Relaxed crystal structures

LiIrAl2 (Fm-3m), relaxed in PBE:
{"group": "Fm-3m", "cell": {"a": 6.041}, "sites": [["Li", "4a", 0, 0, 0], ["Ir", "4b", 0.5, 0.5, 0.5], ["Al", "8c", 0.25, 0.25, 0.25]]}

LaIrAl (Pnma), relaxed in PBE:
{"group": "Pnma", "cell": {"a": 7.19, "b": 4.308, "c": 8.216}, "sites": [["La", "4c", 0.0362, 0.25, 0.6818], ["Al", "4c", 0.1339, 0.25, 0.0605], ["Ir", "4c", 0.2761, 0.25, 0.3842]]}

LaIr2Al2 (P4/nmm), relaxed in PBE:
{"group": "P4/nmm", "origin": 2, "cell": {"a": 4.313, "c": 10.287}, "sites": [["La", "2c", 0.25, 0.25, 0.2395], ["Ir", "2a", 0.75, 0.25, 0], ["Al", "2c", 0.25, 0.25, 0.88], ["Al", "2b", 0.75, 0.25, 0.5], ["Ir", "2c", 0.25, 0.25, 0.6324]]}

CaIrAl (Pnma), relaxed in PBE:
{"group": "Pnma", "cell": {"a": 7.205, "b": 4.253, "c": 7.673}, "sites": [["Ca", "4c", 0.0155, 0.25, 0.6779], ["Al", "4c", 0.151, 0.25, 0.072], ["Ir", "4c", 0.297, 0.25, 0.3887]]}

BaIr2Al2 (P4/nmm), relaxed in PBE:
{"group": "P4/nmm", "origin": 2, "cell": {"a": 4.389, "c": 10.564}, "sites": [["Ba", "2c", 0.25, 0.25, 0.2421], ["Ir", "2a", 0.75, 0.25, 0], ["Al", "2c", 0.25, 0.25, 0.8854], ["Al", "2b", 0.75, 0.25, 0.5], ["Ir", "2c", 0.25, 0.25, 0.6247]]}

CaIr2Al2 (P4/nmm), relaxed in PBE:
{"group": "P4/nmm", "origin": 2, "cell": {"a": 4.265, "c": 10.122}, "sites": [["Ca", "2c", 0.25, 0.25, 0.2378], ["Ir", "2a", 0.75, 0.25, 0], ["Al", "2c", 0.25, 0.25, 0.8772], ["Al", "2b", 0.75, 0.25, 0.5], ["Ir", "2c", 0.25, 0.25, 0.6303]]}

LiBa2Ir3 (R-3m), relaxed in PBE:
{"group": "R-3m", "cell": {"a": 5.504, "c": 14.487}, "sites": [["Li", "3a", 0, 0, 0], ["Ba", "6c", 0, 0, 0.3823], ["Ir", "9d", 0.5, 0, 0.5]]}

Li2BaIr3 (P6/mmm), relaxed in PBE:
{"group": "P6/mmm", "cell": {"a": 5.304, "c": 4.409}, "sites": [["Ba", "1a", 0, 0, 0], ["Li", "2c", "1/3", "2/3", 0], ["Ir", "3g", 0.5, 0, 0.5]]}

Sr2Ir2Al (C2/c), relaxed in PBE:
{"group": "C2/c", "cell": {"a": 10.158, "b": 6.144, "c": 7.66, "beta": 101.03}, "sites": [["Sr", "8f", 0.353, 0.1329, 0.3594], ["Ir", "8f", 0.137, 0.1455, 0.0089], ["Al", "4e", 0, 0.0688, 0.25]]}

Ba2Ir2Al (C2/c), relaxed in PBE:
{"group": "C2/c", "cell": {"a": 10.297, "b": 6.473, "c": 7.769, "beta": 101.22}, "sites": [["Ba", "8f", 0.3527, 0.1302, 0.3601], ["Ir", "8f", 0.1357, 0.1432, 0.0098], ["Al", "4e", 0, 0.0611, 0.25]]}

LiLa2Ir3 (R-3m), relaxed in PBE:
{"group": "R-3m", "cell": {"a": 5.576, "c": 12.674}, "sites": [["Li", "3a", 0, 0, 0], ["La", "6c", 0, 0, 0.3749], ["Ir", "9d", 0.5, 0, 0.5]]}

LiLa2Ir3 (P63/mmc), relaxed in PBE:
{"group": "P6_3/mmc", "cell": {"a": 5.573, "c": 8.471}, "sites": [["Li", "2a", 0, 0, 0], ["La", "4f", "1/3", "2/3", 0.0635], ["Ir", "6h", 0.837, 0.674, 0.25]]}

LiAc2Ir3 (R-3m), relaxed in PBE:
{"group": "R-3m", "cell": {"a": 5.666, "c": 13.118}, "sites": [["Li", "3a", 0, 0, 0], ["Ac", "6c", 0, 0, 0.3748], ["Ir", "9d", 0.5, 0, 0.5]]}
